Relaxed surfaces of Sc4Ru2SnBa (Cmcm)

Miller indices refer to the conventional cell with roughly a = 4.6 Å, b = 34.3 Å, c = 4.6 Å. A slab's termination, or an adsorbate's site, needn't be the most stable one. Unless it was free, the lattice is the bulk crystal's, which may come from another functional.

A (010) slab (2 Ba, 4 Ru, 8 Sc and 2 Sn atoms), relaxed in r2SCAN+rVV10:
16
Lattice="4.6526 0 0 0 4.6543 0 0 0 30.5669" pbc="T T F"
Ba 3.489 0 7.9
Sn 1.163 2.327 9.117
Sc 1.163 0 11.017
Sc 3.489 2.327 11.022
Ru 3.489 0 12.561
Ru 1.163 2.327 12.581
Sc 1.163 0 14.005
Sc 3.489 2.327 14.019
Sc 1.163 2.327 16.548
Sc 3.489 0 16.562
Ru 1.163 0 18.006
Ru 3.489 2.327 17.986
Sc 3.489 0 19.55
Sc 1.163 2.327 19.544
Sn 3.489 2.327 21.45
Ba 1.163 0 22.667

A (010) slab with Ru4Sc8 beyond the crystal's formula (2 Ba, 8 Ru, 16 Sc and 2 Sn atoms), relaxed in r2SCAN+rVV10:
28
Lattice="4.6526 0 0 0 4.6543 0 0 0 41.7269" pbc="T T F"
Sc 1.163 0 7.899
Sc 3.489 2.327 7.909
Ru 3.489 0 9.37
Ru 1.163 2.327 9.37
Sc 1.163 0 10.886
Sc 3.489 2.327 10.904
Sc 3.489 0 13.469
Sc 1.163 2.327 13.469
Ru 1.163 0 14.93
Ru 3.489 2.327 14.909
Sc 3.489 0 16.462
Sc 1.163 2.327 16.462
Sn 3.489 2.327 18.389
Ba 1.163 0 19.561
Ba 3.489 2.327 22.165
Sn 1.163 0 23.338
Sc 3.489 0 25.265
Sc 1.163 2.327 25.265
Ru 1.163 0 26.818
Ru 3.489 2.327 26.797
Sc 3.489 0 28.258
Sc 1.163 2.327 28.258
Sc 1.163 0 30.823
Sc 3.489 2.327 30.841
Ru 3.489 0 32.357
Ru 1.163 2.327 32.357
Sc 1.163 0 33.818
Sc 3.489 2.327 33.828

A (010) slab with Ba2 beyond the crystal's formula (6 Ba, 8 Ru, 16 Sc and 4 Sn atoms), relaxed in r2SCAN+rVV10:
34
Lattice="4.6526 0 0 0 9.3087 0 0 0 35.7656" pbc="T T F"
Ba 1.163 0 8.04
Ba 3.489 2.458 10.506
Ba 3.489 6.851 10.506
Sn 1.163 0 11.559
Sn 1.163 4.654 11.825
Sc 3.489 0 13.581
Sc 1.163 2.284 13.608
Sc 1.163 7.025 13.608
Sc 3.489 4.654 13.654
Ru 1.163 0 15.171
Ru 3.489 2.315 15.157
Ru 1.163 4.654 15.181
Ru 3.489 6.994 15.157
Sc 3.489 0 16.598
Sc 1.163 2.322 16.605
Sc 3.489 4.654 16.632
Sc 1.163 6.987 16.605
Sc 1.163 4.654 19.134
Sc 1.163 0 19.168
Sc 3.489 2.322 19.161
Sc 3.489 6.987 19.161
Ru 3.489 0 20.595
Ru 1.163 2.315 20.609
Ru 3.489 4.654 20.585
Ru 1.163 6.994 20.609
Sc 1.163 4.654 22.111
Sc 1.163 0 22.184
Sc 3.489 2.284 22.157
Sc 3.489 7.025 22.157
Sn 3.489 4.654 23.94
Sn 3.489 0 24.207
Ba 1.163 2.458 25.259
Ba 1.163 6.851 25.259
Ba 3.489 0 27.726

A (010) slab with Ba2 beyond the crystal's formula (4 Ba, 4 Ru, 8 Sc and 2 Sn atoms), relaxed in r2SCAN+rVV10:
18
Lattice="4.6526 0 0 0 4.6543 0 0 0 35.7656" pbc="T T F"
Ba 1.163 0 7.912
Ba 3.489 2.327 10.543
Sn 1.163 0 11.658
Sc 3.489 0 13.608
Sc 1.163 2.327 13.604
Ru 3.489 2.327 15.15
Ru 1.163 0 15.169
Sc 3.489 0 16.608
Sc 1.163 2.327 16.598
Sc 1.163 0 19.157
Sc 3.489 2.327 19.167
Ru 3.489 0 20.596
Ru 1.163 2.327 20.616
Sc 1.163 0 22.157
Sc 3.489 2.327 22.162
Sn 3.489 0 24.108
Ba 1.163 2.327 25.222
Ba 3.489 0 27.853
